Relaxed point defects in Ba3Nb6Si4O26 (P31m)

Each is one defect in a periodic cell, named by the atoms that it adds and removes. Nearby atoms may have rearranged, and its site needn't be the most stable one. Unless it was free, the lattice is the bulk crystal's, which may come from another functional.

One O vacancy (Ba9Nb18O77Si12, charge +2), loosely relaxed in r2SCAN:
116
Lattice="9.0224 0 -7.8255 -4.5112 7.8137 -7.8255 4.5112 7.8137 7.8255" pbc="T T T"
Nb 2.36 7.813 -13.589
Nb 5.606 5.919 -13.525
Nb 5.606 9.707 -13.526
O 1.767 7.813 -11.781
O 5.842 5.523 -11.747
O 5.841 10.102 -11.748
O 3.691 6.409 -10.065
O 3.689 9.218 -10.064
Nb 2.356 7.813 -9.961
O 6.123 7.813 -10.012
Nb 5.585 5.948 -9.766
Nb 5.583 9.678 -9.767
O 5.072 3.967 -9.577
O 5.072 11.66 -9.576
O 7.573 5.455 -9.537
O 0.943 6.38 -9.519
O 0.94 9.243 -9.52
O 7.572 10.174 -9.538
Ba 2.716 4.652 -7.886
O 5.514 6.05 -7.881
Ba -0.946 7.812 -7.852
O 2.577 7.812 -7.935
O 5.512 9.576 -7.883
Ba 2.717 10.973 -7.886
Ba 7.231 3.158 -7.816
Ba 8.006 7.814 -7.831
Ba 7.23 12.469 -7.817
O 5.439 1.424 -6.216
O 3.02 2.388 -6.151
O 9.6 3.849 -6.175
O 5.072 3.986 -6.187
O -1.465 5.462 -6.15
O 7.559 5.461 -6.167
O 0.95 6.383 -6.241
O 0.948 9.241 -6.243
O -1.466 10.165 -6.155
O 7.558 10.164 -6.169
O 5.073 11.64 -6.186
O 9.595 11.779 -6.176
O 3.02 13.241 -6.152
O 5.441 14.2 -6.217
O 0.537 3.825 -6.146
Nb 2.412 7.812 -6.077
O 0.536 11.801 -6.147
O 3.696 6.396 -5.763
O 3.696 9.23 -5.766
O 8.2 1.41 -5.666
Nb 5.597 5.918 -5.718
O -2.93 7.813 -5.715
O 6.1 7.813 -5.732
Nb 5.597 9.708 -5.718
O 8.2 14.218 -5.663
Si 4.522 2.591 -5.559
Si 9.06 5.256 -5.58
Si 9.059 10.37 -5.581
Si 4.522 13.036 -5.559
Si 0.028 5.246 -5.541
Si 0.026 10.38 -5.544
O 1.897 7.816 -4.084
O 4.544 2.574 -3.956
O 9.116 5.325 -3.975
O 9.116 10.303 -3.977
O 4.543 13.054 -3.955
O 1.205 2.222 -3.925
O 0.083 5.323 -3.933
O 5.735 5.564 -3.918
O 5.73 10.06 -3.917
O 0.079 10.304 -3.935
O 1.207 13.405 -3.926
O 10.952 7.815 -3.849
Si 4.516 2.582 -2.351
Si 9.043 5.245 -2.367
Si 9.042 10.383 -2.368
Si 4.517 13.045 -2.351
Si 0.035 5.258 -2.323
Nb 2.273 7.811 -2.346
Si 0.034 10.368 -2.325
O 6.092 7.813 -2.179
O 3.631 6.451 -2.016
O 3.632 9.166 -2
Nb 1.052 1.862 -1.909
Nb 5.569 5.953 -1.919
Nb 5.569 9.671 -1.917
Nb 1.053 13.764 -1.91
O 7.54 5.429 -1.788
Nb 11.403 7.815 -1.828
O 7.538 10.202 -1.791
O 3.03 2.358 -1.744
O 0.599 3.868 -1.724
O 5.029 3.987 -1.723
O 9.935 6.408 -1.666
O 9.931 9.218 -1.668
O 5.028 11.638 -1.724
O 0.597 11.76 -1.726
O 3.031 13.273 -1.743
O 0.947 6.447 -1.639
O 0.946 9.179 -1.643
O 0.994 1.783 -0.019
Ba 2.734 4.596 -0.012
O 5.579 6.029 -0.04
Ba 8.064 7.813 0.01
O 11.602 7.815 0.033
O 5.585 9.6 -0.038
Ba 2.733 11.03 -0.013
O 0.996 13.842 -0.019
O 0.958 6.435 1.558
O 0.959 9.193 1.557
O 3.659 6.451 1.925
O 3.661 9.174 1.921
Nb 5.591 5.922 2.098
O 6.093 7.812 2.093
Nb 5.592 9.703 2.099
Nb 2.307 7.813 2.237
O 3.663 6.379 5.69
O 6.094 7.814 5.681
O 3.661 9.252 5.689

One Nb vacancy (Ba9Nb17O78Si12, charge -5), loosely relaxed in r2SCAN:
116
Lattice="9.0224 0 -7.8255 -4.5112 7.8137 -7.8255 4.5112 7.8137 7.8255" pbc="T T T"
Nb 2.329 7.812 -13.672
Nb 5.592 5.923 -13.548
Nb 5.592 9.701 -13.547
O 1.854 7.811 -11.889
O 5.805 5.616 -11.754
O 5.808 10.008 -11.754
O 3.702 6.346 -10.144
O 3.703 9.277 -10.147
O 6.18 7.812 -9.966
Nb 2.395 7.813 -9.856
Nb 5.549 5.968 -9.718
Nb 5.549 9.656 -9.716
O 5.135 3.985 -9.563
O 0.906 6.401 -9.627
O 0.908 9.228 -9.626
O 5.134 11.64 -9.563
O 7.537 5.415 -9.535
O 7.536 10.211 -9.534
O 2.627 7.814 -8.076
Ba 7.258 3.091 -7.854
O 5.407 6.109 -7.854
O 5.403 9.516 -7.853
Ba 7.258 12.534 -7.856
Ba -0.729 7.814 -7.765
Ba 2.613 4.988 -7.68
Ba 8.083 7.812 -7.736
Ba 2.614 10.64 -7.68
O 0.769 6.284 -6.383
O 0.771 9.346 -6.384
O 7.564 5.476 -6.254
O 7.56 10.152 -6.254
O 5.363 1.393 -6.236
O 3.047 2.523 -6.193
O 9.525 3.803 -6.186
O 5.289 3.927 -6.2
O 5.288 11.697 -6.203
O 9.525 11.82 -6.186
O 3.048 13.104 -6.19
O 5.366 14.23 -6.24
O -1.584 5.255 -6.142
O 9.993 6.338 -6.129
O 9.986 9.283 -6.128
O -1.584 10.364 -6.146
O 8.187 1.424 -5.768
O -2.866 7.812 -5.773
O 8.187 14.199 -5.768
Nb 5.484 5.941 -5.652
O 6.072 7.812 -5.718
Nb 5.483 9.684 -5.652
Si 4.547 2.636 -5.593
Si -0.041 5.198 -5.592
Si 8.984 5.203 -5.563
Si -0.042 10.428 -5.592
Si 8.981 10.421 -5.562
Si 4.549 12.989 -5.595
O 3.713 6.025 -5.528
O 3.712 9.603 -5.526
O 4.519 2.655 -3.978
O -0.032 5.253 -3.966
O -0.035 10.372 -3.966
O 4.521 12.972 -3.979
O 1.38 2.222 -3.924
O 8.957 5.162 -3.946
O 1.838 7.813 -3.946
O 10.895 7.814 -3.932
O 8.955 10.464 -3.946
O 1.382 13.404 -3.923
O 5.931 5.547 -3.843
O 5.931 10.077 -3.843
Si 4.518 2.621 -2.366
Si -0.012 5.228 -2.358
Si -0.014 10.398 -2.358
Si 4.519 13.006 -2.368
Si 9.006 5.185 -2.332
Nb 2.292 7.815 -2.277
Si 9.004 10.441 -2.332
O 3.717 6.387 -2.167
O 3.715 9.245 -2.168
O 6.194 7.814 -2.138
Nb 11.373 7.814 -2.095
Nb 1.091 1.848 -1.939
Nb 5.587 5.955 -1.941
Nb 5.585 9.673 -1.94
Nb 1.092 13.778 -1.94
O 0.562 3.837 -1.756
O 0.559 11.79 -1.758
O 3.044 2.438 -1.725
O 5.08 3.976 -1.687
O 0.911 6.381 -1.684
O 9.939 6.372 -1.747
O 0.91 9.247 -1.683
O 9.934 9.25 -1.748
O 5.084 11.653 -1.689
O 3.044 13.186 -1.725
O 7.57 5.39 -1.632
O 7.567 10.242 -1.633
O 0.984 1.752 -0.06
Ba 8.115 7.813 -0.057
O 11.492 7.815 -0.096
O 0.989 13.871 -0.059
Ba 2.73 4.794 -0.023
O 5.521 6.089 -0.005
O 5.517 9.535 -0.006
Ba 2.727 10.833 -0.023
O 2.5 7.815 0.07
O 5.003 4.066 1.708
O 5.009 11.563 1.704
Nb 2.409 7.814 1.939
Nb 5.649 5.93 2.083
O 6.256 7.814 2.088
Nb 5.648 9.697 2.083
O 3.761 6.426 2.184
O 3.759 9.204 2.184
O 3.718 6.398 5.604
O 3.716 9.231 5.602
O 6.187 7.813 5.654

One Nb vacancy (Ba9Nb17O78Si12, charge -4, atomic moments summing to 0.9 μB), loosely relaxed in r2SCAN:
116
Lattice="9.0224 0 -7.8255 -4.5112 7.8137 -7.8255 4.5112 7.8137 7.8255" pbc="T T T"
Nb 2.317 7.815 -13.66
Nb 5.577 5.933 -13.556
Nb 5.587 9.699 -13.557
O 1.86 7.81 -11.878
O 5.827 5.607 -11.766
O 5.83 10.019 -11.766
O 3.698 6.346 -10.139
O 3.702 9.277 -10.142
O 6.18 7.813 -9.975
Nb 2.398 7.813 -9.828
Nb 5.551 5.969 -9.727
Nb 5.553 9.656 -9.727
O 5.126 3.985 -9.56
O 0.908 6.396 -9.599
O 0.912 9.232 -9.597
O 5.125 11.64 -9.565
O 7.54 5.415 -9.524
O 7.539 10.212 -9.523
O 2.638 7.811 -8.045
Ba 7.248 3.097 -7.853
O 5.408 6.105 -7.862
O 5.409 9.521 -7.862
Ba 7.248 12.532 -7.855
Ba -0.803 7.802 -7.801
Ba 2.642 4.931 -7.713
Ba 8.074 7.814 -7.737
Ba 2.654 10.703 -7.721
O 0.746 6.336 -6.332
O 0.783 9.277 -6.324
O 5.379 1.399 -6.229
O 3.051 2.501 -6.194
O 9.547 3.807 -6.184
O 5.272 3.928 -6.204
O -1.542 5.294 -6.17
O 7.557 5.47 -6.247
O 7.554 10.167 -6.245
O -1.531 10.321 -6.171
O 5.268 11.696 -6.209
O 9.553 11.817 -6.183
O 3.052 13.128 -6.194
O 5.384 14.225 -6.236
O 0.541 3.785 -6.122
O 9.984 6.346 -6.137
O 9.976 9.276 -6.135
O 0.537 11.844 -6.116
O 8.2 1.425 -5.759
O -2.86 7.812 -5.773
O 8.196 14.2 -5.758
Nb 5.456 5.941 -5.674
O 6.054 7.813 -5.733
Nb 5.455 9.684 -5.674
Si 4.547 2.633 -5.588
Si -0.041 5.185 -5.554
Si 8.983 5.206 -5.565
O 3.675 6.015 -5.56
O 3.673 9.608 -5.556
Si -0.025 10.428 -5.555
Si 8.981 10.422 -5.562
Si 4.549 12.994 -5.591
O 4.526 2.641 -3.973
O 1.828 7.801 -3.967
O 4.528 12.987 -3.977
O 1.369 2.232 -3.925
O 8.963 5.164 -3.95
O -0.025 5.253 -3.946
O 5.898 5.558 -3.854
O 10.911 7.815 -3.931
O 5.901 10.067 -3.856
O -0.019 10.365 -3.945
O 8.962 10.463 -3.947
O 1.373 13.396 -3.924
Si 4.519 2.616 -2.362
Si 4.519 13.011 -2.365
Si -0.009 5.23 -2.333
Si 9.003 5.188 -2.338
Nb 2.289 7.814 -2.286
Si -0.009 10.396 -2.334
Si 9.001 10.439 -2.335
O 3.707 6.393 -2.169
O 3.705 9.238 -2.176
O 6.188 7.814 -2.126
Nb 11.366 7.815 -2.086
Nb 5.58 5.956 -1.954
Nb 5.579 9.672 -1.954
Nb 1.084 1.85 -1.945
Nb 1.084 13.776 -1.947
O 3.046 2.425 -1.72
O 0.57 3.842 -1.739
O 5.079 3.976 -1.691
O 0.916 6.389 -1.678
O 9.932 6.377 -1.747
O 0.919 9.24 -1.679
O 9.925 9.246 -1.746
O 5.081 11.652 -1.694
O 0.566 11.788 -1.741
O 3.045 13.197 -1.724
O 7.559 5.385 -1.646
O 7.556 10.249 -1.644
O 1.004 1.742 -0.059
Ba 8.117 7.815 -0.055
O 11.496 7.816 -0.092
O 1.007 13.878 -0.056
Ba 2.731 4.784 -0.03
O 5.514 6.069 -0.006
O 5.508 9.559 -0.007
Ba 2.73 10.842 -0.032
O 2.516 7.816 0.057
Nb 2.4 7.816 1.933
Nb 5.647 5.932 2.08
O 6.249 7.813 2.09
Nb 5.646 9.689 2.08
O 3.757 6.414 2.17
O 3.754 9.222 2.17
O 3.714 6.395 5.617
O 3.712 9.236 5.615
O 6.185 7.813 5.652

One Si vacancy (Ba9Nb18O78Si11, charge -4), loosely relaxed in r2SCAN:
116
Lattice="9.0224 0 -7.8255 -4.5112 7.8137 -7.8255 4.5112 7.8137 7.8255" pbc="T T T"
Nb 5.613 6.007 -13.551
Nb 2.353 7.826 -13.576
O 5.799 5.563 -11.763
O 1.889 7.823 -11.771
O 5.824 10.104 -11.709
O 3.652 6.378 -10.096
O 6.143 7.832 -10
O 3.686 9.241 -10.004
Nb 5.567 6.007 -9.764
Nb 2.373 7.814 -9.783
Nb 5.585 9.74 -9.774
O 0.888 9.226 -9.554
O 5.097 3.989 -9.532
O 7.542 5.44 -9.548
O 0.887 6.405 -9.543
O 7.552 10.247 -9.541
O 5.052 11.645 -9.43
O 5.328 6.129 -7.914
O 2.527 7.798 -7.895
Ba 2.756 4.725 -7.818
Ba -0.96 7.838 -7.818
O 5.524 9.535 -7.85
Ba 2.731 10.915 -7.829
Ba 7.227 12.536 -7.831
Ba 7.293 3.159 -7.743
Ba 8.116 7.732 -7.741
O 9.627 3.642 -6.447
O 7.362 5.466 -6.446
O 5.41 1.418 -6.182
O 0.593 3.838 -6.193
O 5.037 3.979 -6.178
O -1.484 5.382 -6.192
O 0.891 6.409 -6.196
O 0.941 9.23 -6.222
O 9.951 9.275 -6.179
O -1.456 10.182 -6.179
O 7.545 10.229 -6.182
O 5.084 11.643 -6.185
O 0.571 11.792 -6.178
O 9.578 11.828 -6.221
O 3.031 13.216 -6.185
O 5.42 14.206 -6.188
Nb 5.6 9.674 -5.75
O 8.208 1.387 -5.701
Nb 10.081 2.059 -5.744
Nb 5.761 5.866 -5.743
O 3.671 6.392 -5.738
O -2.863 7.799 -5.739
Nb 2.394 7.762 -5.724
O 6.121 7.823 -5.7
O 3.687 9.255 -5.734
O 8.186 14.195 -5.734
Si 4.471 2.591 -5.569
Si 0 5.21 -5.57
Si 0.028 10.39 -5.568
Si 9.03 10.458 -5.569
Si 4.512 13.022 -5.564
O 4.471 2.595 -3.957
O 0.001 5.212 -3.955
O 0.023 10.385 -3.956
O 9.034 10.456 -3.957
O 4.513 13.023 -3.954
O 1.306 2.24 -3.937
O 9.024 5.21 -3.923
O 5.839 5.531 -3.882
O 1.918 7.824 -3.936
O 10.892 7.807 -3.882
O 5.83 10.078 -3.945
O 1.304 13.353 -3.945
Si 9.024 5.21 -2.39
Si 4.488 2.6 -2.343
Si 0.001 5.21 -2.339
O 3.697 9.276 -2.272
Si 0.013 10.399 -2.343
Si 9.03 10.439 -2.343
Si 4.512 13.023 -2.341
O 3.711 6.391 -2.174
O 6.159 7.814 -2.174
Nb 5.643 5.918 -1.95
Nb 5.58 9.665 -1.957
Nb 1.069 13.774 -1.959
Nb 1.034 1.818 -1.937
Nb 2.421 7.803 -1.936
Nb 11.329 7.784 -1.95
O 3.019 2.419 -1.706
O 0.543 3.813 -1.723
O 5.099 3.961 -1.717
O 0.941 6.377 -1.722
O 0.906 9.219 -1.705
O 9.902 9.23 -1.715
O 7.545 10.245 -1.729
O 5.106 11.657 -1.719
O 0.585 11.784 -1.73
O 3.033 13.193 -1.718
O 7.561 5.433 -1.603
O 9.948 6.365 -1.603
O 1.047 1.549 -0.089
O 2.647 7.949 -0.088
O 5.487 9.541 -0.069
O 1.008 13.915 -0.07
O 5.497 6.07 -0.023
Ba 8.086 7.803 -0.005
O 11.533 7.833 -0.024
Ba 2.713 10.879 0.008
Ba 2.637 4.734 0.086
O 1.054 6.517 1.379
O 7.521 10.197 1.603
Nb 5.579 5.94 2.074
O 3.717 6.417 2.127
Nb 2.199 7.704 2.083
O 6.17 7.806 2.091
O 3.698 9.251 2.087
Nb 5.524 9.672 2.101
O 3.688 6.388 5.649
O 6.182 7.788 5.556
O 3.678 9.221 5.648

One Si vacancy (Ba9Nb18O78Si11, charge -3, atomic moments summing to 0.8 μB), loosely relaxed in r2SCAN:
116
Lattice="9.0224 0 -7.8255 -4.5112 7.8137 -7.8255 4.5112 7.8137 7.8255" pbc="T T T"
Nb 2.349 7.821 -13.562
Nb 5.615 6.001 -13.547
O 5.804 5.551 -11.763
O 1.885 7.821 -11.768
O 5.81 10.138 -11.704
O 3.665 6.382 -10.098
O 6.165 7.809 -10.023
O 3.694 9.239 -10.015
Nb 5.564 5.962 -9.761
Nb 2.377 7.81 -9.776
Nb 5.604 9.653 -9.764
O 0.899 9.23 -9.554
O 5.093 3.974 -9.535
O 7.541 5.425 -9.544
O 0.902 6.397 -9.547
O 7.551 10.242 -9.547
O 5.095 11.637 -9.446
O 5.333 6.127 -7.918
O 2.535 7.802 -7.894
O 5.511 9.524 -7.862
Ba 2.747 4.718 -7.815
Ba -0.948 7.835 -7.814
Ba 2.71 10.893 -7.819
Ba 7.258 12.538 -7.823
Ba 7.313 3.164 -7.734
Ba 8.125 7.72 -7.729
O 9.631 3.658 -6.389
O 7.363 5.468 -6.431
O 5.424 1.422 -6.196
O 0.605 3.843 -6.191
O 5.038 3.983 -6.18
O -1.483 5.374 -6.192
O 0.886 6.416 -6.199
O 0.948 9.24 -6.225
O 9.96 9.276 -6.181
O -1.457 10.175 -6.183
O 7.547 10.211 -6.197
O 5.093 11.641 -6.195
O 0.56 11.8 -6.19
O 9.57 11.828 -6.228
O 3.034 13.209 -6.195
O 5.422 14.206 -6.203
O 8.212 1.379 -5.71
Nb 10.088 2.046 -5.727
Nb 5.749 5.87 -5.74
O 3.668 6.391 -5.733
O -2.86 7.795 -5.737
Nb 2.394 7.764 -5.721
O 6.118 7.824 -5.706
O 3.691 9.252 -5.731
Nb 5.602 9.68 -5.735
O 8.19 14.197 -5.733
Si 4.479 2.588 -5.577
Si 0.003 5.212 -5.568
Si 0.027 10.396 -5.575
Si 9.028 10.454 -5.577
Si 4.517 13.02 -5.574
O 4.477 2.588 -3.965
O 0.004 5.217 -3.954
O 0.022 10.399 -3.962
O 9.023 10.453 -3.964
O 4.517 13.025 -3.963
O 1.315 2.253 -3.937
O 8.754 5.191 -3.854
O 5.888 5.539 -3.883
O 1.906 7.823 -3.938
O 10.898 7.771 -3.891
O 5.836 10.084 -3.943
O 1.312 13.356 -3.946
Si 4.502 2.6 -2.353
Si 0.006 10.415 -2.351
Si 9.024 10.424 -2.353
Si 4.516 13.024 -2.351
Si 0.001 5.214 -2.34
O 3.694 9.265 -2.273
Si 9.013 5.196 -2.238
O 3.682 6.382 -2.194
O 6.149 7.814 -2.192
Nb 5.576 9.665 -1.951
Nb 1.079 13.781 -1.952
Nb 1.073 1.837 -1.936
Nb 5.555 5.948 -1.948
Nb 2.381 7.836 -1.937
Nb 11.393 7.835 -1.947
O 3.032 2.417 -1.708
O 0.558 3.824 -1.718
O 5.094 3.969 -1.73
O 0.926 6.39 -1.715
O 9.968 6.366 -1.662
O 0.903 9.233 -1.711
O 9.906 9.218 -1.736
O 7.545 10.232 -1.726
O 5.097 11.652 -1.724
O 0.582 11.793 -1.731
O 3.039 13.206 -1.723
O 7.542 5.419 -1.606
O 1.036 1.58 -0.092
O 2.632 7.941 -0.095
O 5.487 9.539 -0.069
O 1.013 13.918 -0.068
O 5.516 6.086 -0.041
Ba 8.062 7.818 -0.004
O 11.539 7.82 -0.042
Ba 2.719 10.893 0.013
Ba 2.626 4.741 0.097
O 1.052 6.507 1.427
O 7.53 10.188 1.593
Nb 5.589 5.938 2.083
O 3.728 6.421 2.107
Nb 2.216 7.716 2.085
O 6.172 7.809 2.093
O 3.705 9.258 2.087
Nb 5.533 9.676 2.106
O 3.7 6.397 5.636
O 6.178 7.8 5.564
O 3.687 9.247 5.627

One interstitial Ba atom (Ba10Nb18O78Si12, charge +2), loosely relaxed in r2SCAN:
118
Lattice="9.0224 0 -7.8255 -4.5112 7.8137 -7.8255 4.5112 7.8137 7.8255" pbc="T T T"
Nb 5.55 5.929 -13.617
Nb 2.295 7.822 -13.552
Nb 5.547 9.718 -13.619
O 5.909 5.808 -11.788
O 1.891 7.824 -11.761
O 5.904 9.835 -11.789
O 3.688 6.412 -10.027
O 3.686 9.237 -10.025
O 6.2 7.822 -9.903
Nb 2.349 7.823 -9.766
Nb 5.54 5.937 -9.726
Nb 5.541 9.71 -9.727
O 5.058 3.992 -9.617
O 7.525 5.367 -9.601
O 0.923 6.383 -9.569
O 0.923 9.264 -9.569
O 7.528 10.27 -9.612
O 5.066 11.656 -9.618
Ba 7.206 3.101 -7.854
Ba 2.711 4.704 -7.856
O 5.493 6.073 -7.865
Ba -0.907 7.824 -7.944
O 2.473 7.819 -7.867
O 5.497 9.572 -7.868
Ba 2.713 10.945 -7.852
Ba 7.21 12.542 -7.851
Ba 8.098 7.824 -7.747
O 5.433 1.443 -6.202
O 3.025 2.392 -6.209
O 9.569 3.829 -6.156
O 5.056 4.006 -6.214
O -1.493 5.383 -6.179
O 7.536 5.442 -6.214
O 0.877 9.243 -6.16
O 7.536 10.198 -6.216
O -1.49 10.253 -6.175
O 5.06 11.639 -6.214
O 9.559 11.822 -6.16
O 5.435 14.203 -6.203
O 0.865 6.414 -6.148
O -2.824 7.822 -5.846
Nb 2.375 7.823 -5.756
O 8.196 1.416 -5.737
Nb 5.602 5.924 -5.701
O 3.683 6.406 -5.715
O 6.103 7.821 -5.723
O 3.685 9.24 -5.724
Nb 5.602 9.72 -5.702
O 8.197 14.235 -5.733
Si 4.501 2.62 -5.574
Si 0.003 5.152 -5.602
Si 9.013 5.238 -5.568
Si 9.011 10.411 -5.57
Si 0.007 10.495 -5.604
Si 4.503 13.025 -5.575
O 4.507 2.633 -3.971
O -0.013 5.154 -3.975
O 8.993 5.274 -3.969
O 1.839 7.831 -3.965
O 8.99 10.378 -3.971
O 0.001 10.49 -3.976
O 4.51 13.015 -3.972
O 1.28 2.305 -3.939
O 5.82 5.543 -3.929
Ba -0.943 7.826 -3.931
O 10.925 7.826 -3.939
O 5.818 10.1 -3.93
O 1.281 13.341 -3.938
Si 4.509 2.63 -2.365
Si 9.007 5.249 -2.366
Si 9.003 10.399 -2.368
Si 4.509 13.018 -2.366
Si 0.003 5.149 -2.344
Si 0.007 10.498 -2.345
O 3.664 6.392 -2.212
O 6.132 7.822 -2.233
O 3.665 9.252 -2.215
Nb 1.073 1.851 -1.959
Nb 2.384 7.822 -1.952
Nb 1.075 13.799 -1.956
Nb 5.576 5.977 -1.924
Nb 11.396 7.827 -1.931
Nb 5.573 9.668 -1.924
O 0.822 6.44 -1.815
O 0.834 9.218 -1.805
O 3.038 2.398 -1.732
O 0.609 3.834 -1.669
O 5.063 4.006 -1.714
O 7.539 5.431 -1.71
O 9.938 6.398 -1.714
O 9.934 9.249 -1.716
O 7.537 10.214 -1.712
O 5.063 11.641 -1.717
O 0.595 11.821 -1.67
O 3.036 13.248 -1.736
O 1 1.723 -0.062
O 5.503 6.138 -0.053
O 2.469 7.823 -0.079
O 11.544 7.825 -0.051
O 5.499 9.509 -0.053
O 0.999 13.927 -0.063
Ba 2.727 4.729 -0.018
Ba 8.085 7.824 -0.023
Ba 2.723 10.916 -0.02
O 5.088 4.034 1.57
O 7.537 5.439 1.62
O 0.931 6.392 1.614
O 0.931 9.257 1.614
O 5.096 11.619 1.57
Nb 5.608 5.959 2.105
O 3.704 6.424 2.082
Nb 2.337 7.826 2.106
O 6.161 7.825 2.133
O 3.704 9.228 2.078
Nb 5.605 9.691 2.102
O 3.693 6.401 5.622
O 6.167 7.826 5.591
O 3.693 9.254 5.624

One interstitial Nb atom (Ba9Nb19O78Si12, charge +5), relaxed in r2SCAN:
118
Lattice="9.0224 0 -7.8255 -4.5112 7.8137 -7.8255 4.5112 7.8137 7.8255" pbc="T T T"
O 5.765 5.652 -11.82
O 2.017 7.823 -11.818
O 5.749 9.964 -11.815
Nb 5.645 5.843 -10.026
Nb 2.235 7.809 -10.023
Nb 5.651 9.785 -10.018
O 3.759 6.511 -9.718
O 6.005 7.812 -9.684
O 3.765 9.102 -9.659
O 5.057 4.001 -9.56
O 7.538 5.438 -9.557
O 0.929 6.384 -9.563
O 0.941 9.25 -9.559
O 7.54 10.197 -9.566
O 5.053 11.627 -9.566
Ba 7.231 3.102 -7.896
O 5.472 6.11 -7.856
Ba -0.931 7.815 -7.896
O 2.546 7.782 -7.856
Nb 4.512 7.821 -7.854
O 5.511 9.52 -7.856
Ba 7.231 12.527 -7.898
Ba 2.677 4.638 -7.845
Ba 8.185 7.814 -7.846
Ba 2.668 11.004 -7.847
O 5.444 1.426 -6.184
O 3.031 2.373 -6.19
O 0.539 3.814 -6.188
O 9.573 3.812 -6.178
O 5.056 3.995 -6.159
O -1.489 5.428 -6.184
O 7.542 5.434 -6.165
O 0.926 6.38 -6.157
O 9.962 6.374 -6.191
O 0.935 9.251 -6.167
O 9.96 9.253 -6.189
O -1.487 10.195 -6.179
O 7.543 10.198 -6.156
O 5.053 11.63 -6.161
O 9.571 11.816 -6.182
O 5.447 14.196 -6.181
O 3.766 9.1 -6.056
O 3.761 6.514 -5.998
O 6.002 7.812 -6.031
O 8.202 1.419 -5.769
O -2.875 7.814 -5.768
O 8.202 14.209 -5.763
Nb 5.648 5.837 -5.69
Nb 2.228 7.809 -5.693
Nb 5.653 9.791 -5.696
Si 4.504 2.58 -5.547
Si -0.021 5.192 -5.545
Si 9.042 5.205 -5.548
Si -0.016 10.434 -5.549
Si 9.046 10.426 -5.545
Si 4.503 13.046 -5.547
O 1.358 2.354 -3.941
O 4.505 2.597 -3.946
O -0.007 5.203 -3.945
O 9.023 5.218 -3.947
O 5.77 5.648 -3.898
O 2.012 7.826 -3.9
O 10.815 7.815 -3.942
O 5.749 9.97 -3.902
O 0.005 10.422 -3.948
O 9.03 10.415 -3.944
O 4.502 13.024 -3.947
O 1.358 13.277 -3.943
Si 4.497 2.621 -2.345
Si 0.018 5.206 -2.343
Si 9.013 5.233 -2.346
Si 0.023 10.424 -2.347
Si 9.015 10.397 -2.343
Si 4.493 13.007 -2.346
Nb 1.083 1.878 -2.111
O 3.693 6.401 -2.133
O 6.146 7.816 -2.126
Nb 11.366 7.814 -2.114
O 3.691 9.235 -2.124
Nb 1.082 13.752 -2.114
Nb 5.573 5.974 -1.881
Nb 2.383 7.816 -1.88
Nb 5.573 9.658 -1.877
O 3.036 2.369 -1.692
O 0.535 3.815 -1.693
O 5.064 3.999 -1.716
O 7.538 5.427 -1.712
O 0.927 6.388 -1.716
O 9.964 6.37 -1.692
O 0.924 9.241 -1.712
O 9.961 9.256 -1.691
O 7.537 10.206 -1.716
O 5.07 11.634 -1.715
O 0.537 11.815 -1.694
O 3.032 13.254 -1.692
O 0.987 1.714 -0.079
O 11.558 7.812 -0.079
O 0.984 13.917 -0.08
Ba 2.704 4.686 -0.001
O 5.505 6.088 0.017
O 2.518 7.814 0.017
Ba 8.123 7.814 -0.001
O 5.505 9.54 0.018
Ba 2.703 10.943 0
O 5.047 4.003 1.637
O 7.542 5.444 1.636
Nb 1.063 1.844 1.82
Nb 11.405 7.814 1.819
Nb 1.062 13.785 1.819
Nb 5.591 5.942 2.057
Nb 2.347 7.815 2.058
Nb 5.592 9.689 2.06
O 3.706 6.423 2.173
O 6.116 7.815 2.173
O 3.706 9.207 2.172
O 3.703 6.416 5.59
O 6.124 7.815 5.594
O 3.704 9.212 5.595
